Relaxed structures: F-43m BeSe(110) on P63/mmc WSe2(0001)

5 cells of BeSe(110) on 10 of WSe2(0001), with [1-1-1] along [5-4-10]; the film is strained by +4.9% and −4.4% in the plane and −0.8% along its normal. The learned potential PET-MAD placed the film on the substrate, for up to three pairs of terminations. DFT then relaxed up to 6 Å on each side of the interface, with the rest of the substrate held and the rest of the film rigid, and the same atoms of each slab alone.

The interface (50 Be, 130 Se and 40 W atoms), relaxed in r2SCAN+rVV10:
220
Lattice="-1.6497 8.5719 0 -9.8979 -5.7146 0 0 0 56" pbc="T T F"
Se -9.892 -1.912 6.536
Se -6.592 -1.912 6.536
Se -8.242 0.946 6.536
Se -4.942 0.946 6.536
Se -1.643 0.946 6.536
Se -9.892 3.803 6.536
Se -6.592 3.803 6.536
Se -3.293 3.803 6.536
Se -4.942 6.66 6.536
Se -1.643 6.66 6.536
W -9.894 -3.816 8.199
W -8.245 -0.959 8.199
W -4.945 -0.959 8.199
W -9.894 1.898 8.199
W -6.595 1.898 8.199
W -3.296 1.898 8.199
W -8.245 4.755 8.199
W -4.945 4.755 8.199
W -1.646 4.755 8.199
W -3.296 7.613 8.199
Se -9.894 -1.912 9.86
Se -6.595 -1.912 9.86
Se -8.245 0.945 9.86
Se -4.945 0.945 9.86
Se -1.646 0.945 9.86
Se -9.894 3.803 9.86
Se -6.595 3.803 9.86
Se -3.295 3.803 9.86
Se -4.945 6.66 9.86
Se -1.646 6.66 9.86
Se -9.898 -3.81 13.175
Se -6.599 -3.81 13.175
Se -8.248 -0.952 13.175
Se -4.949 -0.952 13.175
Se -1.65 -0.952 13.175
Se -9.898 1.905 13.175
Se -6.599 1.905 13.175
Se -3.299 1.905 13.175
Se -4.949 4.762 13.175
Se -1.65 4.762 13.175
W -8.248 -4.762 14.842
W -9.898 -1.905 14.842
W -6.599 -1.905 14.842
W -3.299 -1.905 14.842
W -8.248 0.952 14.842
W -4.949 0.952 14.842
W -1.65 0.952 14.842
W -6.599 3.81 14.842
W -3.299 3.81 14.842
W -1.65 6.667 14.842
Se -9.898 -3.81 16.508
Se -6.599 -3.81 16.508
Se -8.248 -0.952 16.508
Se -4.949 -0.952 16.508
Se -1.65 -0.952 16.508
Se -9.898 1.905 16.508
Se -6.599 1.905 16.508
Se -3.299 1.905 16.508
Se -4.949 4.762 16.508
Se -1.65 4.762 16.508
Se -8.248 -4.762 19.717
Se -9.898 -1.905 19.717
Se -6.599 -1.905 19.717
Se -3.299 -1.905 19.717
Se -8.248 0.952 19.717
Se -4.949 0.952 19.717
Se -1.65 0.952 19.717
Se -6.599 3.81 19.717
Se -3.299 3.81 19.717
Se -1.65 6.667 19.717
W -9.898 -3.81 21.384
W -6.599 -3.81 21.384
W -8.248 -0.952 21.384
W -4.949 -0.952 21.384
W -1.65 -0.952 21.384
W -9.898 1.905 21.384
W -6.599 1.905 21.384
W -3.299 1.905 21.384
W -4.949 4.762 21.384
W -1.65 4.762 21.384
Se -8.248 -4.762 23.05
Se -9.898 -1.905 23.05
Se -6.599 -1.905 23.05
Se -3.299 -1.905 23.05
Se -8.248 0.952 23.05
Se -4.949 0.952 23.05
Se -1.65 0.952 23.05
Se -6.599 3.81 23.05
Se -3.299 3.81 23.05
Se -1.65 6.667 23.05
Se -9.912 -3.789 26.334
Se -6.622 -3.796 26.336
Se -8.267 -0.932 26.34
Se -4.97 -0.943 26.326
Se -1.667 -0.934 26.321
Se -9.91 1.927 26.34
Se -6.621 1.916 26.331
Se -3.318 1.922 26.322
Se -4.97 4.773 26.325
Se -1.666 4.782 26.327
W -8.268 -4.743 28.009
W -9.919 -1.883 28
W -6.619 -1.893 28
W -3.312 -1.893 27.988
W -8.265 0.969 28.009
W -4.964 0.965 27.989
W -1.672 0.97 27.989
W -6.62 3.822 27.995
W -3.318 3.825 27.991
W -1.671 6.69 27.991
Se -4.959 -0.945 29.644
Se -9.931 -3.788 29.657
Se -6.612 -3.794 29.674
Se -8.266 -0.937 29.678
Se -1.669 -0.93 29.658
Se -9.924 1.922 29.673
Se -6.602 1.917 29.658
Se -3.319 1.92 29.663
Se -4.969 4.773 29.654
Se -1.675 4.791 29.65
Se -8.835 -4.271 33.071
Se -5.21 -0.251 33.087
Se -7.859 2.02 33.07
Se -1.581 3.716 33.074
Se -4.218 6.02 33.066
Be -4.601 -2.217 33.6
Be -7.25 0.063 33.601
Be -0.971 1.763 33.608
Be -9.889 2.341 33.6
Be -3.615 4.058 33.599
Be -7.975 -3.349 34.906
Be -10.618 -1.067 34.906
Be -4.35 0.659 34.92
Be -6.99 2.94 34.903
Be -3.36 6.937 34.906
Se -8.392 -1.186 34.958
Se -2.123 0.526 34.964
Se -11.033 1.096 34.958
Se -4.763 2.82 34.961
Se -7.398 5.105 34.955
Se -8.869 -4.313 36.762
Be -4.834 -2.483 36.779
Se -5.242 -0.312 36.767
Be -7.475 -0.197 36.779
Be -1.203 1.517 36.781
Se -7.88 1.974 36.761
Be -10.113 2.088 36.778
Se -1.611 3.687 36.763
Be -3.844 3.805 36.781
Se -4.251 5.974 36.762
Be -7.972 -3.343 38.572
Se -8.381 -1.176 38.572
Be -10.612 -1.058 38.572
Se -2.112 0.539 38.572
Be -4.343 0.657 38.572
Se -11.02 1.11 38.572
Se -4.752 2.824 38.572
Be -6.982 2.943 38.572
Se -7.391 5.11 38.572
Be -3.353 6.943 38.572
Se -8.876 -4.319 40.38
Be -4.838 -2.486 40.38
Se -5.246 -0.319 40.38
Be -7.477 -0.2 40.38
Be -1.209 1.514 40.38
Se -7.886 1.967 40.38
Be -10.117 2.086 40.38
Se -1.617 3.682 40.38
Be -3.848 3.8 40.38
Se -4.257 5.967 40.38
Be -7.972 -3.343 42.188
Se -8.381 -1.176 42.188
Be -10.612 -1.058 42.188
Se -2.112 0.539 42.188
Be -4.343 0.657 42.188
Se -11.02 1.11 42.188
Se -4.752 2.824 42.188
Be -6.982 2.943 42.188
Se -7.391 5.11 42.188
Be -3.353 6.943 42.188
Se -8.876 -4.319 43.996
Be -4.838 -2.486 43.996
Se -5.246 -0.319 43.996
Be -7.477 -0.2 43.996
Be -1.209 1.514 43.996
Se -7.886 1.967 43.996
Be -10.117 2.086 43.996
Se -1.617 3.682 43.996
Be -3.848 3.8 43.996
Se -4.257 5.967 43.996
Be -7.966 -3.34 45.781
Se -8.373 -1.172 45.797
Be -10.605 -1.054 45.781
Se -2.105 0.543 45.797
Be -4.337 0.66 45.781
Se -11.013 1.114 45.797
Se -4.744 2.828 45.797
Be -6.976 2.946 45.781
Se -7.384 5.114 45.797
Be -3.347 6.946 45.781
Se -8.88 -4.327 47.594
Be -4.842 -2.492 47.65
Se -5.251 -0.327 47.594
Be -7.481 -0.206 47.65
Be -1.212 1.508 47.65
Se -7.89 1.959 47.594
Be -10.121 2.08 47.65
Se -1.622 3.674 47.594
Be -3.852 3.794 47.65
Se -4.261 5.959 47.594
Be -7.717 -3.066 48.929
Be -10.357 -0.781 48.929
Be -4.088 0.934 48.929
Be -6.728 3.22 48.929
Be -3.098 7.22 48.929
Se -8.335 -1.122 49.492
Se -2.067 0.592 49.492
Se -10.975 1.163 49.492
Se -4.706 2.878 49.492
Se -7.345 5.164 49.492

The strained slab of F-43m BeSe(110) alone (50 Be and 50 Se atoms), relaxed in r2SCAN+rVV10:
100
Lattice="-1.6497 8.5719 0 -9.8979 -5.7146 0 0 0 30.24" pbc="T T F"
Se -8.833 -4.263 6.913
Se -5.203 -0.262 6.913
Se -7.843 2.024 6.912
Se -1.573 3.738 6.913
Se -4.212 6.024 6.912
Be -4.585 -2.206 7.477
Be -7.224 0.08 7.476
Be -0.957 1.793 7.476
Be -9.864 2.365 7.475
Be -3.595 4.08 7.476
Be -7.978 -3.346 8.753
Se -8.388 -1.18 8.811
Be -10.618 -1.06 8.754
Se -2.119 0.533 8.811
Be -4.349 0.655 8.753
Se -11.027 1.106 8.811
Se -4.758 2.82 8.81
Be -6.989 2.941 8.753
Se -7.398 5.107 8.81
Be -3.359 6.941 8.754
Se -8.871 -4.31 10.605
Be -4.834 -2.479 10.622
Se -5.242 -0.311 10.605
Be -7.474 -0.194 10.623
Be -1.206 1.52 10.622
Se -7.881 1.975 10.605
Be -10.115 2.092 10.622
Se -1.612 3.689 10.606
Be -3.844 3.806 10.623
Se -4.252 5.975 10.606
Be -7.975 -3.34 12.408
Se -8.383 -1.172 12.408
Be -10.614 -1.054 12.408
Se -2.115 0.542 12.408
Be -4.346 0.66 12.408
Se -11.023 1.113 12.408
Se -4.754 2.828 12.408
Be -6.985 2.946 12.408
Se -7.394 5.114 12.408
Be -3.356 6.946 12.408
Se -8.878 -4.316 14.216
Be -4.841 -2.483 14.216
Se -5.249 -0.315 14.216
Be -7.48 -0.197 14.216
Be -1.211 1.518 14.216
Se -7.888 1.971 14.216
Be -10.12 2.089 14.216
Se -1.62 3.685 14.216
Be -3.851 3.803 14.216
Se -4.259 5.971 14.216
Be -7.975 -3.34 16.024
Se -8.383 -1.172 16.024
Be -10.614 -1.054 16.024
Se -2.115 0.542 16.024
Be -4.346 0.66 16.024
Se -11.023 1.113 16.024
Se -4.754 2.828 16.024
Be -6.985 2.946 16.024
Se -7.394 5.114 16.024
Be -3.356 6.946 16.024
Se -8.878 -4.316 17.832
Be -4.841 -2.483 17.832
Se -5.249 -0.315 17.832
Be -7.48 -0.197 17.832
Be -1.211 1.518 17.832
Se -7.888 1.971 17.832
Be -10.12 2.089 17.832
Se -1.62 3.685 17.832
Be -3.851 3.803 17.832
Se -4.259 5.971 17.832
Be -7.969 -3.337 19.617
Se -8.376 -1.168 19.633
Be -10.608 -1.051 19.617
Se -2.107 0.546 19.633
Be -4.339 0.663 19.617
Se -11.015 1.117 19.633
Se -4.747 2.832 19.633
Be -6.979 2.949 19.617
Se -7.386 5.118 19.633
Be -3.349 6.949 19.617
Se -8.883 -4.323 21.43
Se -5.254 -0.323 21.43
Se -7.893 1.963 21.43
Se -1.624 3.677 21.43
Se -4.264 5.963 21.43
Be -4.844 -2.488 21.486
Be -7.484 -0.203 21.486
Be -1.215 1.512 21.486
Be -10.123 2.083 21.486
Be -3.855 3.797 21.486
Be -7.72 -3.063 22.765
Be -10.359 -0.777 22.765
Be -4.091 0.937 22.765
Be -6.73 3.223 22.765
Be -3.101 7.223 22.765
Se -8.338 -1.119 23.328
Se -2.069 0.595 23.328
Se -10.977 1.167 23.328
Se -4.709 2.881 23.328
Se -7.348 5.167 23.328
